Relaxed point defects in NaInTe2 (R-3m)

Each is one defect in a periodic cell, named by the atoms that it adds and removes. Nearby atoms may have rearranged, and its site needn't be the most stable one. Unless it was free, the lattice is the bulk crystal's, which may come from another functional.

I in place of one Te atom (IIn12Na12Te23, charge +1), relaxed in r2SCAN+rVV10:
48
Lattice="-8.5577 2.4704 -7.4988 -2.1394 -8.6464 -7.4988 -10.6971 1.2352 7.4988" pbc="T T T"
In -10.697 -3.502 -11.369
Te -6.464 -6.232 -9.576
Te -12.844 -2.489 -9.602
Te -8.62 -2.491 -9.59
I -10.741 -6.2 -9.26
Na -17.121 -4.925 -7.509
Na -12.894 -4.913 -7.474
Na -8.525 -4.921 -7.489
Na -10.693 -1.224 -7.501
Te -12.885 -0.023 -5.513
Te -8.511 -7.39 -5.418
Te -14.973 -3.704 -5.428
Te -10.662 -3.662 -5.425
Te -6.373 -3.681 -5.45
Te -8.531 0.078 -5.368
Te -4.199 -7.43 -5.349
Te -19.255 -3.709 -5.326
In -10.848 1.144 -3.864
In -6.249 1.131 -3.866
In -14.94 -6.168 -3.752
In -10.693 -6.174 -3.759
In -6.424 -6.166 -3.754
In -12.854 -2.49 -3.757
In -8.549 -2.48 -3.766
In -4.274 -2.465 -3.777
In -15.003 1.231 -3.759
In -17.104 -2.465 -3.731
Te -12.849 -4.95 -2.055
Te -8.587 -4.954 -2.07
Te -15.009 -1.258 -2.081
Te -2.17 -1.254 -2.102
Te -10.732 -1.225 -2.112
Te -6.441 -1.242 -2.106
Te -12.848 2.429 -2.107
Te -17.134 2.451 -2.058
Na -12.791 0.026 -0.069
Na -12.829 -7.407 -0.013
Na -14.972 -3.715 -0.004
Na -10.688 -3.721 -0.004
Na -6.458 -3.729 -0.031
Na -8.562 -0.062 0.03
Na -17.121 0.008 -0.006
Na -4.271 -0.003 0.003
Te -12.79 -2.382 1.982
Te -14.878 1.241 1.985
Te -8.552 -2.463 2.063
Te -10.653 1.268 2.067
In -10.674 -1.205 3.738

One Te vacancy (In12Na12Te23, charge +2), relaxed in r2SCAN+rVV10:
47
Lattice="-8.5577 2.4704 -7.4988 -2.1394 -8.6464 -7.4988 -10.6971 1.2352 7.4988" pbc="T T T"
In -10.697 -3.439 -11.397
Te -12.825 -2.53 -9.553
Te -6.515 -6.233 -9.528
Te -8.657 -2.528 -9.545
Na -4.275 -4.958 -7.497
Na -17.138 -4.923 -7.507
Na -10.684 -1.21 -7.481
Na -6.431 -1.225 -7.502
Na -12.957 -4.871 -7.43
Na -8.436 -4.864 -7.416
Te -12.938 -0.055 -5.54
Te -8.523 -7.393 -5.427
Te -15.016 -3.702 -5.4
Te -10.669 -3.668 -5.427
Te -6.325 -3.652 -5.396
Te -4.182 -7.442 -5.306
Te -19.276 -3.721 -5.276
Te -8.533 0.099 -5.327
In -10.937 1.089 -3.945
In -6.19 1.104 -3.897
In -14.922 -6.155 -3.774
In -10.7 -6.178 -3.772
In -8.547 -2.478 -3.753
In -6.42 -6.166 -3.747
In -17.125 -2.471 -3.67
In -12.872 -2.507 -3.743
In -4.257 -2.453 -3.716
In -15.026 1.225 -3.748
Te -8.598 -4.967 -2.078
Te -12.856 -4.947 -2.056
Te -14.99 -1.247 -2.062
Te -10.701 -1.194 -2.099
Te -6.471 -1.192 -2.059
Te -2.128 -1.233 -2.125
Te -17.142 2.438 -2.065
Te -12.803 2.441 -2.105
Na -6.498 -3.75 -0.062
Na -12.782 0.032 -0.088
Na -12.814 -7.396 0.003
Na -10.689 -3.731 0.004
Na -4.26 -0.009 0.015
Na -8.558 -0.126 0.067
Te -12.794 -2.364 1.984
Te -14.862 1.229 1.987
Te -10.614 1.291 2
Te -8.572 -2.499 2.086
In -10.656 -1.195 3.706

One In vacancy (In11Na12Te24, charge -3), relaxed in r2SCAN+rVV10:
47
Lattice="-8.5577 2.4704 -7.4988 -2.1394 -8.6464 -7.4988 -10.6971 1.2352 7.4988" pbc="T T T"
In -10.692 -3.729 -11.257
Te -6.488 -6.175 -9.604
Te -12.844 -2.534 -9.587
Te -8.585 -2.523 -9.621
Te -10.726 -6.204 -9.533
Na -17.171 -4.91 -7.583
Na -4.312 -4.925 -7.519
Na -6.419 -1.293 -7.504
Na -10.698 -1.173 -7.506
Na -12.774 -4.978 -7.417
Na -8.624 -4.967 -7.438
Te -8.399 -7.442 -5.502
Te -19.212 -3.681 -5.468
Te -14.965 -3.697 -5.492
Te -6.366 -3.679 -5.467
Te -10.659 -3.518 -5.511
Te -4.216 -7.423 -5.414
Te -12.861 -0.01 -5.368
Te -8.533 0.038 -5.388
In -14.878 -6.166 -3.786
In -17.078 -2.458 -3.779
In -4.282 -2.48 -3.753
In -15.033 1.331 -3.765
In -6.507 -6.187 -3.723
In -12.784 -2.58 -3.735
In -8.604 -2.553 -3.718
In -10.724 1.22 -3.734
In -6.43 1.24 -3.749
Te -14.948 -1.235 -2.125
Te -6.44 -1.234 -2.083
Te -12.982 -4.923 -2.001
Te -8.459 -4.887 -2.003
Te -2.193 -1.271 -2.044
Te -10.708 -1.242 -2.015
Te -17.147 2.289 -1.994
Te -12.844 2.451 -2.023
Na -12.762 -7.392 -0.058
Na -10.701 -3.769 -0.087
Na -6.383 -3.698 -0.028
Na -12.876 -0.025 0.007
Na -4.244 -0.026 0.01
Na -8.545 0.065 0.081
Te -8.542 -2.474 2
Te -10.81 1.162 1.987
Te -12.808 -2.484 2.085
Te -14.961 1.293 2.088
In -10.637 -1.163 3.714

One interstitial In atom (In13Na12Te24, charge +3), loosely relaxed in r2SCAN+rVV10:
49
Lattice="-8.5577 2.4704 -7.4988 -2.1394 -8.6464 -7.4988 -10.6971 1.2352 7.4988" pbc="T T T"
In -10.759 -4.056 -11.149
Te -8.839 -2.455 -9.694
Te -6.552 -6.282 -9.611
Te -10.697 -6.45 -9.55
Te -12.899 -2.737 -9.442
Na -7.003 -1.042 -7.799
Na -4.338 -5.287 -7.661
Na -8.741 -5.011 -7.668
Na -17.035 -4.629 -7.598
Na -15 -1.242 -7.488
Na -12.865 -5.04 -7.377
Na -21.257 -4.824 -7.403
Na -10.802 -1.223 -7.408
Te -6.645 -3.798 -5.81
Te -8.514 -7.426 -5.483
Te -10.679 -3.705 -5.524
Te -8.594 0.049 -5.466
Te -4.27 -7.418 -5.419
Te -19.261 -3.59 -5.415
Te -14.996 -3.626 -5.257
Te -12.907 -0.046 -5.269
In -8.538 -2.441 -3.906
In -6.411 1.214 -3.921
In -6.421 -6.194 -3.838
In -10.64 -6.131 -3.82
In -12.706 -2.564 -3.758
In -14.924 -6.124 -3.696
In -10.757 1.195 -3.728
In -14.974 1.35 -3.661
In -17.194 -2.5 -3.59
In -3.868 -2.723 -3.067
Te -6.212 -1.375 -2.368
Te -8.51 -4.871 -2.236
Te -12.775 -4.923 -2.06
Te -10.63 -1.33 -2.086
Te -12.821 2.512 -2.063
Te -17.035 2.602 -2.018
Te -1.952 -1.098 -1.905
Te -15.057 -1.202 -1.813
Na -12.438 0.172 -0.15
Na -10.626 -3.683 0.011
Na -4.341 -0.091 0.008
Na -8.488 -0.166 0.056
In -15.182 -1.004 1.011
Te -14.858 1.627 1.789
Te -10.629 1.239 2.111
Te -8.511 -2.492 2.233
Te -13.016 -2.326 2.16
In -10.535 -1.114 3.825

One interstitial In atom (In13Na12Te24, charge +1), loosely relaxed in r2SCAN+rVV10:
49
Lattice="-8.5577 2.4704 -7.4988 -2.1394 -8.6464 -7.4988 -10.6971 1.2352 7.4988" pbc="T T T"
In -10.777 -3.856 -11.192
Te -6.51 -6.295 -9.643
Te -8.699 -2.472 -9.641
Te -12.849 -2.528 -9.548
Te -10.793 -6.217 -9.445
Na -4.318 -5.426 -7.662
Na -8.587 -4.969 -7.601
Na -6.861 -1.033 -7.637
Na -21.322 -4.91 -7.473
Na -17.131 -4.814 -7.527
Na -14.98 -1.245 -7.476
Na -10.782 -1.206 -7.488
Na -12.892 -4.867 -7.424
Te -6.485 -3.748 -5.623
Te -8.499 -7.397 -5.498
Te -10.635 -3.671 -5.496
Te -4.273 -7.487 -5.409
Te -19.3 -3.724 -5.385
Te -15.024 -3.668 -5.351
Te -8.632 0.035 -5.404
Te -12.874 -0.03 -5.325
In -14.875 -6.152 -3.754
In -6.375 -6.217 -3.781
In -10.595 -6.129 -3.81
In -8.579 -2.407 -3.767
In -17.204 -2.52 -3.675
In -12.749 -2.542 -3.74
In -14.988 1.328 -3.742
In -6.603 1.251 -3.693
In -10.772 1.199 -3.64
In -4.264 -2.439 -3.381
Te -8.504 -4.904 -2.165
Te -12.751 -4.959 -2.072
Te -17.092 2.519 -2.074
Te -10.668 -1.292 -2.017
Te -6.494 -1.209 -2.036
Te -2.038 -1.17 -2.04
Te -12.891 2.533 -2.024
Te -14.944 -1.241 -1.917
Na -12.391 0.259 -0.098
Na -10.589 -3.768 -0.029
Na -4.295 -0.089 0.007
Na -8.526 -0.073 0.072
In -14.942 -1.215 0.906
Te -12.693 -2.5 1.901
Te -14.916 1.375 1.903
Te -8.537 -2.527 2.147
Te -10.574 1.299 2.056
In -10.634 -1.161 3.735

One interstitial In atom (In13Na12Te24, charge +2, atomic moments summing to 0.5 μB), loosely relaxed in r2SCAN+rVV10:
49
Lattice="-8.5577 2.4704 -7.4988 -2.1394 -8.6464 -7.4988 -10.6971 1.2352 7.4988" pbc="T T T"
In -10.768 -3.862 -11.193
Te -6.509 -6.311 -9.656
Te -8.717 -2.47 -9.653
Te -12.867 -2.514 -9.582
Te -10.803 -6.233 -9.455
Na -4.326 -5.429 -7.665
Na -8.603 -4.976 -7.618
Na -6.878 -1.045 -7.643
Na -21.314 -4.908 -7.466
Na -17.12 -4.82 -7.513
Na -14.983 -1.242 -7.474
Na -10.788 -1.203 -7.482
Na -12.891 -4.861 -7.432
Te -6.489 -3.748 -5.663
Te -8.494 -7.391 -5.491
Te -10.635 -3.664 -5.494
Te -4.271 -7.475 -5.396
Te -19.289 -3.719 -5.389
Te -8.618 0.038 -5.389
Te -15 -3.656 -5.327
Te -12.875 -0.023 -5.296
In -6.387 -6.222 -3.792
In -14.864 -6.145 -3.751
In -10.601 -6.132 -3.805
In -8.587 -2.414 -3.784
In -17.215 -2.525 -3.672
In -12.737 -2.542 -3.738
In -14.987 1.338 -3.738
In -6.595 1.255 -3.698
In -10.769 1.199 -3.642
In -4.225 -2.427 -3.372
Te -8.5 -4.9 -2.191
Te -12.748 -4.954 -2.072
Te -6.48 -1.235 -2.075
Te -17.083 2.514 -2.069
Te -10.672 -1.302 -2.023
Te -2.029 -1.171 -2.041
Te -12.897 2.527 -2.026
Te -14.988 -1.268 -1.928
Na -12.386 0.259 -0.095
Na -10.597 -3.752 -0.006
Na -4.295 -0.095 0.01
Na -8.52 -0.079 0.074
In -14.947 -1.213 0.873
Te -12.723 -2.476 1.947
Te -14.921 1.35 1.938
Te -10.575 1.306 2.068
Te -8.521 -2.513 2.17
In -10.617 -1.151 3.74

Te in place of one Na atom (In12Na11Te25, charge +1), relaxed in r2SCAN+rVV10:
48
Lattice="-8.5577 2.4704 -7.4988 -2.1394 -8.6464 -7.4988 -10.6971 1.2352 7.4988" pbc="T T T"
In -10.62 -3.676 -11.353
Te -10.706 -6.179 -9.724
Te -12.885 -2.594 -9.625
Te -6.498 -6.23 -9.522
Te -8.623 -2.495 -9.517
Na -17.019 -5.01 -7.492
Na -12.809 -4.996 -7.502
Na -8.602 -4.963 -7.51
Na -4.348 -4.828 -7.499
Na -10.685 -1.369 -7.502
Na -14.975 -1.237 -7.499
Te -4.127 -7.384 -5.643
Te -12.729 0.063 -5.609
Te -8.437 0.116 -5.632
Te -19.001 -3.55 -5.457
Te -14.843 -3.739 -5.364
Te -6.437 -3.71 -5.374
Te -8.554 -7.339 -5.333
Te -10.63 -3.75 -5.33
In -12.812 -2.32 -3.922
In -14.836 1.178 -3.915
In -10.621 1.288 -3.9
In -6.358 1.292 -3.871
In -4.303 -2.48 -3.826
In -17.093 -2.464 -3.679
In -15.038 -6.237 -3.629
In -10.775 -6.232 -3.6
In -6.564 -6.118 -3.584
In -8.585 -2.613 -3.588
Te -10.77 -1.193 -2.169
Te -12.843 2.398 -2.169
Te -14.956 -1.238 -2.131
Te -6.551 -1.206 -2.136
Te -2.396 -1.398 -2.046
Te -12.958 -5.07 -1.861
Te -8.668 -5 -1.894
Te -17.264 2.437 -1.863
Na -10.711 -3.573 0.003
Na -17.045 -0.116 -0.005
Na -12.796 0.021 0.008
Te -0.004 -0.005 -0.003
Na -8.587 0.055 0.002
Na -4.379 0.069 -0.011
Te -12.772 -2.449 2.015
Te -14.899 1.287 2.019
Te -8.509 -2.349 2.121
Te -10.691 1.235 2.223
In -10.774 -1.268 3.85

Te in place of one Na atom (In12Na11Te25, charge +3), loosely relaxed in r2SCAN+rVV10:
48
Lattice="-8.5577 2.4704 -7.4988 -2.1394 -8.6464 -7.4988 -10.6971 1.2352 7.4988" pbc="T T T"
In -10.675 -3.712 -11.427
Te -10.71 -6.183 -9.801
Te -8.561 -2.574 -9.656
Te -12.859 -2.533 -9.655
Te -6.54 -6.14 -9.65
Na -16.932 -5.061 -7.464
Na -12.807 -5.001 -7.496
Na -8.665 -4.994 -7.518
Na -4.367 -4.798 -7.497
Na -10.678 -1.462 -7.53
Na -14.975 -1.239 -7.499
Te -4.229 -7.381 -5.704
Te -19.23 -3.685 -5.715
Te -8.487 0.032 -5.688
Te -12.732 0.06 -5.629
Te -6.555 -3.773 -5.429
Te -8.612 -7.39 -5.309
Te -10.711 -3.772 -5.305
Te -14.928 -3.718 -5.334
In -10.639 1.279 -3.953
In -12.804 -2.283 -3.925
In -14.805 1.17 -3.911
In -6.406 1.253 -3.939
In -4.456 -2.576 -3.842
In -16.94 -2.37 -3.659
In -14.99 -6.201 -3.562
In -6.598 -6.106 -3.585
In -8.593 -2.647 -3.585
In -10.756 -6.222 -3.548
Te -10.689 -1.168 -2.193
Te -6.469 -1.226 -2.161
Te -12.784 2.455 -2.196
Te -14.839 -1.175 -2.073
Te -8.665 -4.997 -1.876
Te -12.913 -4.99 -1.802
Te -2.165 -1.263 -1.79
Te -17.16 2.434 -1.805
Na -10.718 -3.482 0.027
Na -17.031 -0.144 -0.003
Te -0.002 -0.002 -0.001
Na -12.731 0.054 0.015
Na -8.587 0.057 -0.002
Na -4.463 0.123 -0.04
Te -8.536 -2.415 2.149
Te -14.853 1.194 2.147
Te -12.831 -2.372 2.151
Te -10.688 1.24 2.3
In -10.718 -1.235 3.922

Te in place of one In atom (In11Na12Te25, charge +1), relaxed in r2SCAN+rVV10:
48
Lattice="-8.5577 2.4704 -7.4988 -2.1394 -8.6464 -7.4988 -10.6971 1.2352 7.4988" pbc="T T T"
In -10.7 -3.711 -11.247
Te -10.716 -6.195 -9.574
Te -6.439 -6.207 -9.57
Te -8.583 -2.484 -9.569
Te -12.846 -2.486 -9.54
Na -17.111 -4.95 -7.492
Na -12.833 -4.94 -7.511
Na -8.554 -4.944 -7.514
Na -4.336 -4.922 -7.464
Na -6.431 -1.304 -7.459
Na -14.916 -1.207 -7.482
Na -10.678 -1.168 -7.543
Na -8.557 2.465 -7.489
Te -12.784 0.029 -5.457
Te -8.498 -7.402 -5.43
Te -4.258 -7.384 -5.448
Te -19.23 -3.686 -5.425
Te -14.944 -3.68 -5.417
Te -10.67 -3.657 -5.435
Te -6.414 -3.704 -5.377
Te -8.53 0.007 -5.446
In -14.999 -6.174 -3.79
In -4.282 -2.478 -3.751
In -14.958 1.196 -3.757
In -6.421 1.234 -3.757
In -10.674 1.251 -3.768
Te -10.703 -6.179 -3.748
In -6.379 -6.173 -3.716
In -17.124 -2.481 -3.743
In -12.861 -2.443 -3.745
In -8.547 -2.436 -3.72
Te -12.891 -4.953 -2.06
Te -10.747 -1.254 -2.088
Te -6.434 -1.244 -2.056
Te -2.145 -1.243 -2.135
Te -17.136 2.422 -2.061
Te -12.871 2.441 -2.099
Te -8.574 -4.945 -2.01
Te -15.018 -1.265 -2.042
Na -10.707 -3.701 0.005
Na -12.889 -0.029 -0.021
Na -8.544 -0.009 -0.012
Na -4.217 -0.02 -0.044
Te -14.958 1.246 2.047
Te -10.679 1.235 2
Te -12.814 -2.46 2.057
Te -8.508 -2.455 2.073
In -10.697 -1.266 3.712

Na in place of one Te atom (In12Na13Te23, charge +3), loosely relaxed in r2SCAN+rVV10:
48
Lattice="-8.5577 2.4704 -7.4988 -2.1394 -8.6464 -7.4988 -10.6971 1.2352 7.4988" pbc="T T T"
In -10.683 -3.241 -11.441
Na -10.713 -6.128 -10.319
Te -12.818 -2.534 -9.56
Te -6.523 -6.286 -9.468
Te -8.707 -2.596 -9.457
Na -4.257 -4.987 -7.5
Na -21.346 -4.933 -7.46
Na -17.166 -4.902 -7.501
Na -10.703 -1.194 -7.455
Na -6.463 -1.205 -7.509
Na -8.387 -4.864 -7.303
Na -13.061 -4.766 -7.341
Te -13.035 -0.106 -5.563
Te -8.523 -7.415 -5.425
Te -10.688 -3.647 -5.398
Te -6.287 -3.635 -5.398
Te -4.148 -7.45 -5.277
Te -15.08 -3.695 -5.319
Te -8.533 0.109 -5.293
Te -19.284 -3.724 -5.19
In -11.08 0.989 -4.01
In -6.042 1.023 -3.933
In -14.887 -6.161 -3.793
In -10.685 -6.166 -3.777
In -6.415 -6.163 -3.774
In -8.539 -2.483 -3.755
In -12.892 -2.539 -3.68
In -4.252 -2.445 -3.722
In -15.058 1.217 -3.712
In -17.148 -2.493 -3.517
Te -2.111 -1.241 -2.175
Te -8.587 -4.972 -2.095
Te -10.672 -1.179 -2.086
Te -6.463 -1.189 -2.06
Te -17.155 2.448 -2.063
Te -12.778 2.456 -2.122
Te -12.849 -4.978 -2.037
Te -14.967 -1.231 -1.999
Na -6.551 -3.78 -0.074
Na -12.706 0.098 -0.131
Na -10.684 -3.77 -0.005
Na -4.232 -0.035 0.06
Na -8.531 -0.262 0.172
Te -12.769 -2.291 1.904
Te -14.811 1.223 1.915
Te -10.574 1.341 1.948
Te -8.615 -2.563 2.167
In -10.642 -1.117 3.653

Na in place of one In atom (In11Na13Te24, charge -2), relaxed in r2SCAN+rVV10:
48
Lattice="-8.5577 2.4704 -7.4988 -2.1394 -8.6464 -7.4988 -10.6971 1.2352 7.4988" pbc="T T T"
In -10.695 -3.724 -11.254
Te -6.476 -6.186 -9.599
Te -12.84 -2.518 -9.58
Te -8.583 -2.524 -9.607
Te -10.726 -6.199 -9.541
Na -17.144 -4.913 -7.551
Na -8.595 -4.958 -7.464
Na -4.312 -4.918 -7.509
Na -6.411 -1.278 -7.501
Na -10.696 -1.204 -7.509
Na -12.795 -4.966 -7.449
Te -8.399 -7.442 -5.497
Te -19.213 -3.679 -5.455
Te -14.956 -3.692 -5.474
Te -6.374 -3.676 -5.454
Te -10.65 -3.545 -5.497
Te -4.226 -7.408 -5.422
Te -12.838 -0.004 -5.391
Te -8.533 0.039 -5.408
In -14.918 -6.169 -3.778
Na -10.7 -6.181 -3.75
In -17.083 -2.46 -3.769
In -4.286 -2.476 -3.752
In -6.431 1.243 -3.751
In -15.015 1.292 -3.756
In -6.463 -6.174 -3.727
In -12.805 -2.539 -3.747
In -8.579 -2.507 -3.725
In -10.712 1.231 -3.74
Te -2.189 -1.273 -2.06
Te -14.962 -1.231 -2.109
Te -6.439 -1.224 -2.079
Te -12.987 -4.91 -1.997
Te -8.45 -4.875 -1.993
Te -10.722 -1.247 -2.038
Te -17.152 2.311 -1.995
Te -12.857 2.454 -2.042
Na -10.707 -3.751 -0.056
Na -12.793 -7.4 -0.041
Na -6.386 -3.691 -0.013
Na -12.866 -0.015 0.008
Na -8.55 0.041 0.047
Na -4.246 -0.022 0.001
Te -8.534 -2.464 2.023
Te -10.806 1.166 1.987
Te -12.807 -2.477 2.086
Te -14.961 1.281 2.083
In -10.658 -1.195 3.724

In in place of one Te atom (In13Na12Te23, charge +1), loosely relaxed in r2SCAN+rVV10:
48
Lattice="-8.5577 2.4704 -7.4988 -2.1394 -8.6464 -7.4988 -10.6971 1.2352 7.4988" pbc="T T T"
In -10.645 -3.396 -11.306
In -10.899 -6.33 -10.454
Te -6.45 -6.223 -9.494
Te -12.818 -2.502 -9.526
Te -8.584 -2.457 -9.498
Na -17.208 -4.89 -7.476
Na -12.979 -4.851 -7.457
Na -8.522 -4.915 -7.496
Na -10.668 -1.177 -7.452
Na -8.601 2.466 -7.467
Te -8.522 -7.404 -5.473
Te -10.666 -3.678 -5.458
Te -6.379 -3.684 -5.454
Te -12.901 -0.051 -5.48
Te -4.223 -7.303 -5.381
Te -19.238 -3.705 -5.362
Te -15.026 -3.685 -5.386
Te -8.4 0.031 -5.389
In -14.878 -6.177 -3.791
In -10.656 -6.157 -3.803
In -6.407 -6.169 -3.773
In -4.282 -2.483 -3.794
In -8.547 -2.449 -3.781
In -6.088 1.087 -3.844
In -12.86 -2.533 -3.738
In -15.063 1.264 -3.734
In -17.13 -2.481 -3.63
In -11.119 1.036 -3.639
Te -2.146 -1.244 -2.157
Te -12.847 -4.982 -2.079
Te -8.536 -4.934 -2.122
Te -14.975 -1.227 -2.058
Te -17.193 2.493 -2.072
Te -10.712 -1.429 -1.992
Te -6.424 -1.224 -2.041
Te -13.043 2.534 -1.989
Na -12.729 0.037 -0.106
Na -10.672 -3.805 0.02
Na -6.502 -3.759 -0.01
Na -14.914 -3.687 -0.014
Na -8.541 -0.138 0.041
Na -17.063 0.036 0
Na -4.209 -0.036 0.045
Te -10.596 1.309 1.949
Te -12.761 -2.374 1.994
Te -14.808 1.231 1.975
Te -8.555 -2.501 2.112
In -10.664 -1.16 3.699

In in place of one Te atom (In13Na12Te23, charge +3), loosely relaxed in r2SCAN+rVV10:
48
Lattice="-8.5577 2.4704 -7.4988 -2.1394 -8.6464 -7.4988 -10.6971 1.2352 7.4988" pbc="T T T"
In -10.69 -3.209 -11.372
In -10.694 -6.119 -10.259
Te -6.481 -6.264 -9.49
Te -12.836 -2.504 -9.543
Te -8.644 -2.482 -9.507
Na -21.37 -4.941 -7.478
Na -17.169 -4.91 -7.496
Na -10.693 -1.199 -7.462
Na -12.961 -4.854 -7.411
Na -8.459 -4.882 -7.416
Te -12.998 -0.102 -5.569
Te -8.506 -7.408 -5.419
Te -15.059 -3.721 -5.369
Te -10.668 -3.656 -5.403
Te -6.328 -3.668 -5.403
Te -8.523 0.108 -5.27
Te -4.14 -7.445 -5.247
Te -19.325 -3.733 -5.171
In -11.082 0.986 -3.931
In -6.039 0.997 -3.854
In -14.884 -6.163 -3.774
In -10.684 -6.172 -3.765
In -4.255 -2.443 -3.768
In -6.428 -6.166 -3.739
In -12.889 -2.547 -3.716
In -8.55 -2.5 -3.732
In -15.06 1.225 -3.738
In -17.128 -2.477 -3.605
Te -2.138 -1.24 -2.162
Te -8.595 -4.979 -2.071
Te -10.711 -1.213 -2.077
Te -12.812 2.441 -2.099
Te -17.143 2.459 -2.051
Te -12.846 -4.972 -2.039
Te -14.983 -1.237 -2.048
Te -6.448 -1.239 -2.044
Na -12.736 0.079 -0.114
Na -10.697 -3.771 0.003
Na -6.557 -3.792 -0.047
Na -14.946 -3.718 -0.002
Na -17.112 0.018 0.006
Na -4.24 -0.029 0.049
Na -8.541 -0.127 0.078
Te -12.782 -2.302 1.914
Te -14.833 1.231 1.936
Te -10.581 1.316 1.992
Te -8.61 -2.524 2.105
In -10.637 -1.143 3.7

In in place of one Na atom (In13Na11Te24, charge +2), relaxed in r2SCAN+rVV10:
48
Lattice="-8.5577 2.4704 -7.4988 -2.1394 -8.6464 -7.4988 -10.6971 1.2352 7.4988" pbc="T T T"
In -10.673 -3.715 -11.381
Te -10.706 -6.203 -9.73
Te -6.492 -6.179 -9.619
Te -12.843 -2.585 -9.628
Te -8.552 -2.576 -9.644
Na -16.982 -5.045 -7.498
Na -12.807 -5.007 -7.507
Na -8.604 -4.988 -7.497
In -21.386 -4.936 -7.489
Na -10.622 -1.432 -7.533
Na -6.344 -1.366 -7.483
Te -4.092 -7.45 -5.744
Te -19.215 -3.652 -5.614
Te -12.701 -0.002 -5.639
Te -8.481 0.047 -5.636
Te -6.454 -3.784 -5.37
Te -14.899 -3.694 -5.377
Te -8.58 -7.394 -5.276
Te -10.665 -3.769 -5.313
In -14.761 1.115 -3.979
In -10.607 1.261 -3.958
In -6.412 1.267 -3.884
In -17.042 -2.442 -3.785
In -12.82 -2.375 -3.836
In -8.574 -2.577 -3.66
In -4.347 -2.498 -3.704
In -14.987 -6.21 -3.623
In -10.788 -6.207 -3.551
In -6.631 -6.062 -3.52
Te -10.726 -1.175 -2.192
Te -12.809 2.446 -2.227
Te -14.939 -1.16 -2.124
Te -6.498 -1.246 -2.124
Te -12.916 -4.987 -1.877
Te -8.696 -4.947 -1.863
Te -2.184 -1.284 -1.89
Te -17.307 2.507 -1.763
Na -6.421 -3.704 -0.002
Na -15.052 -3.581 -0.02
Na -10.781 -3.505 0.024
Na -12.792 0.045 -0.003
Na -8.589 0.065 0.003
Na -4.412 0.101 -0.002
Te -12.846 -2.368 2.145
Te -8.553 -2.36 2.133
Te -14.909 1.237 2.114
Te -10.69 1.255 2.221
In -10.73 -1.228 3.882

One Na vacancy (In23Na22Te46, charge -1), relaxed in r2SCAN+rVV10:
91
Lattice="-12.8366 2.4704 -7.4988 0 -2.4704 -14.9976 -10.6971 -11.1168 0" pbc="T T T"
Te -21.398 -9.889 -20.41
Te -14.984 -6.169 -20.444
Te -12.827 -2.476 -20.405
In -19.299 -8.671 -18.769
In -14.984 -8.64 -18.761
In -17.126 -4.946 -18.757
In -12.836 -4.904 -18.763
In -10.703 -1.236 -18.733
In -6.421 -1.233 -18.747
Te -19.261 -11.129 -17.051
Te -14.98 -11.11 -17.068
Te -17.147 -7.427 -17.09
Te -12.862 -7.384 -17.078
Te -15.008 -3.714 -17.051
Te -6.417 -3.689 -17.055
Te -10.687 -3.713 -17.048
Te -12.846 -0.003 -17.032
Na -21.39 -9.874 -14.998
Na -17.112 -9.898 -15.014
Na -12.82 -9.912 -15.004
Na -8.577 -9.932 -15.002
Na -19.247 -6.179 -15.009
Na -14.986 -6.187 -14.994
Na -10.695 -6.192 -14.999
Na -6.416 -6.17 -14.997
Na -12.837 -2.488 -15.003
Na -8.557 -2.469 -14.996
Na -4.234 -2.469 -14.997
Te -19.236 -8.637 -12.955
Te -12.845 -12.36 -12.907
Te -14.966 -8.654 -12.947
Te -10.694 -8.652 -12.934
Te -6.429 -8.642 -12.945
Te -17.11 -4.938 -12.932
Te -12.829 -4.946 -12.932
Te -8.556 -4.939 -12.929
Te -4.281 -4.928 -12.926
Te -14.96 -1.248 -12.942
Te -10.7 -1.247 -12.941
Te -6.436 -1.234 -12.92
In -14.95 -11.142 -11.262
In -21.396 -7.405 -11.265
In -17.106 -7.421 -11.258
In -12.843 -7.414 -11.252
In -8.56 -7.408 -11.25
In -12.832 0.015 -11.259
In -10.703 -11.128 -11.24
In -14.977 -3.705 -11.247
In -10.693 -3.7 -11.246
In -6.431 -3.693 -11.239
In -2.142 -3.707 -11.231
In -8.587 0.028 -11.235
Te -17.099 -9.879 -9.577
Te -12.835 -9.868 -9.557
Te -8.577 -9.865 -9.556
Te -19.256 -6.185 -9.571
Te -14.982 -6.174 -9.569
Te -10.707 -6.169 -9.566
Te -6.428 -6.175 -9.564
Te -17.109 -2.471 -9.553
Te -12.841 -2.462 -9.566
Te -8.572 -2.459 -9.551
Te -10.692 1.247 -9.591
Te -4.302 -2.477 -9.54
Na -19.303 -8.645 -7.501
Na -14.977 -8.645 -7.503
Na -10.698 -8.627 -7.494
Na -17.12 -4.945 -7.5
Na -12.841 -4.924 -7.5
Na -8.553 -4.92 -7.502
Na -4.291 -4.935 -7.485
Na -14.956 -1.184 -7.495
Na -10.716 -1.204 -7.493
Na -6.427 -1.215 -7.482
Na -2.142 -1.24 -7.501
Te -10.692 -11.109 -5.464
Te -12.85 -7.402 -5.451
Te -17.122 -7.424 -5.441
Te -8.529 -7.398 -5.446
Te -10.677 -3.729 -5.418
Te -6.391 -3.687 -5.406
Te -8.558 -0.004 -5.429
Te -4.277 0.016 -5.446
In -12.835 -9.878 -3.763
In -10.702 -6.211 -3.733
In -6.412 -6.168 -3.74
In -8.554 -2.475 -3.736
In -4.239 -2.442 -3.728
Te -10.711 -8.64 -2.091
Te -8.553 -4.945 -2.053
Te -2.138 -1.225 -2.087
